Relaxed structures: P-3m1 ZrS2(0001) on P-3m1 CaMg2As2(0001)

4 cells of ZrS2(0001) on 3 of CaMg2As2(0001), with [2-1-10] along [1-100]; the film is strained by +2.1% and +2.1% in the plane and −1.1% along its normal. The learned potential PET-MAD placed the film on the substrate, for up to three pairs of terminations. DFT then relaxed up to 6 Å on each side of the interface, with the rest of the substrate held and the rest of the film rigid, and the same atoms of each slab alone.

The interface (18 As, 9 Ca, 18 Mg, 32 S and 16 Zr atoms), relaxed in r2SCAN+rVV10:
93
Lattice="0 7.5092 0 -6.5032 -3.7546 0 0 0 56" pbc="T T F"
Mg -4.338 -2.499 7.1
Mg -2.171 1.256 7.1
Mg -0.003 5.011 7.1
As -2.17 -1.248 7.719
As -4.337 2.506 7.719
As -0.002 2.506 7.719
Ca -6.5 -3.75 9.553
Ca -4.332 0.004 9.553
Ca -2.164 3.759 9.553
As -4.335 -2.504 11.301
As -2.167 1.251 11.301
As 0 5.006 11.301
Mg -2.168 -1.252 12.119
Mg -4.335 2.503 12.119
Mg 0 2.503 12.119
Mg -4.335 -2.503 14.021
Mg -2.168 1.251 14.021
Mg 0 5.006 14.021
As -2.168 -1.252 14.84
As -4.335 2.503 14.84
As 0 2.503 14.84
Ca -4.335 0 16.62
Ca 0 0 16.62
Ca -2.168 3.755 16.62
As -4.335 -2.503 18.4
As -2.168 1.251 18.4
As 0 5.006 18.4
Mg -2.168 -1.252 19.219
Mg -4.335 2.503 19.219
Mg 0 2.503 19.219
Mg -4.335 -2.503 21.121
Mg -2.168 1.251 21.121
Mg 0 5.006 21.121
As -2.169 -1.248 21.912
As -4.334 2.504 21.912
As -0.002 2.503 21.911
Ca -4.323 0.009 23.721
Ca -0.007 0.009 23.724
Ca -2.163 3.745 23.724
As -4.33 -2.497 25.386
As -6.497 1.256 25.374
As -2.16 1.258 25.537
Mg -6.427 -1.197 26.308
Mg -4.405 2.547 26.3
Mg -2.16 6.184 26.298
S -5.346 -0.581 28.758
S -2.074 1.326 28.849
S -5.298 3.201 28.762
S -2.095 5.104 28.762
Zr -6.41 1.323 30.219
Zr -6.427 -2.422 30.262
Zr -3.148 -0.543 30.26
Zr -3.157 3.184 30.259
S -4.243 -2.429 31.636
S -4.272 1.327 31.635
S -0.976 3.228 31.635
S -0.979 6.931 31.633
S -5.326 -0.548 34.605
S -2.074 1.33 34.605
S -5.326 3.207 34.605
S -2.074 5.084 34.605
Zr -6.41 -2.424 36.012
Zr -3.158 -0.547 36.012
Zr -6.41 1.331 36.012
Zr -3.158 3.208 36.012
S -4.244 -2.424 37.419
S -0.993 -0.547 37.419
S -4.244 1.33 37.419
S -0.993 3.208 37.419
S -5.326 -0.548 40.397
S -2.074 1.33 40.397
S -5.326 3.207 40.397
S -2.074 5.084 40.397
Zr -6.41 -2.424 41.804
Zr -3.158 -0.547 41.804
Zr -6.41 1.331 41.804
Zr -3.158 3.208 41.804
S -4.244 -2.424 43.21
S -0.993 -0.547 43.21
S -4.244 1.33 43.21
S -0.993 3.208 43.21
S -5.329 -0.541 46.142
S -2.078 1.337 46.142
S -5.329 3.214 46.142
S -2.078 5.091 46.142
Zr -6.415 -2.425 47.546
Zr -3.164 -0.547 47.546
Zr -6.415 1.33 47.546
Zr -3.164 3.207 47.546
S -4.244 -2.417 48.949
S -0.993 -0.54 48.949
S -4.244 1.337 48.949
S -0.993 3.214 48.949

The strained slab of P-3m1 ZrS2(0001) alone (32 S and 16 Zr atoms), relaxed in r2SCAN+rVV10:
48
Lattice="0 7.5092 0 -6.5032 -3.7546 0 0 0 33.6" pbc="T T F"
S -5.322 -0.542 6.76
S -2.071 1.336 6.76
S -5.322 3.213 6.76
S -2.071 5.09 6.76
Zr -6.403 -2.422 8.164
Zr -3.151 -0.545 8.164
Zr -6.403 1.332 8.164
Zr -3.151 3.21 8.164
S -4.238 -2.419 9.567
S -0.987 -0.542 9.567
S -4.238 1.336 9.567
S -0.987 3.213 9.567
S -5.321 -0.542 12.496
S -2.069 1.335 12.496
S -5.321 3.212 12.496
S -2.069 5.09 12.496
Zr -6.405 -2.418 13.903
Zr -3.153 -0.541 13.903
Zr -6.405 1.336 13.903
Zr -3.153 3.213 13.903
S -4.239 -2.419 15.309
S -0.988 -0.542 15.309
S -4.239 1.336 15.309
S -0.988 3.213 15.309
S -5.321 -0.542 18.288
S -2.069 1.335 18.288
S -5.321 3.212 18.288
S -2.069 5.09 18.288
Zr -6.405 -2.418 19.695
Zr -3.153 -0.541 19.695
Zr -6.405 1.336 19.695
Zr -3.153 3.213 19.695
S -4.239 -2.419 21.101
S -0.988 -0.542 21.101
S -4.239 1.336 21.101
S -0.988 3.213 21.101
S -5.324 -0.535 24.033
S -2.073 1.342 24.033
S -5.324 3.219 24.033
S -2.073 5.097 24.033
Zr -6.41 -2.419 25.437
Zr -3.159 -0.542 25.437
Zr -6.41 1.336 25.437
Zr -3.159 3.213 25.437
S -4.239 -2.412 26.84
S -0.988 -0.535 26.84
S -4.239 1.343 26.84
S -0.988 3.22 26.84
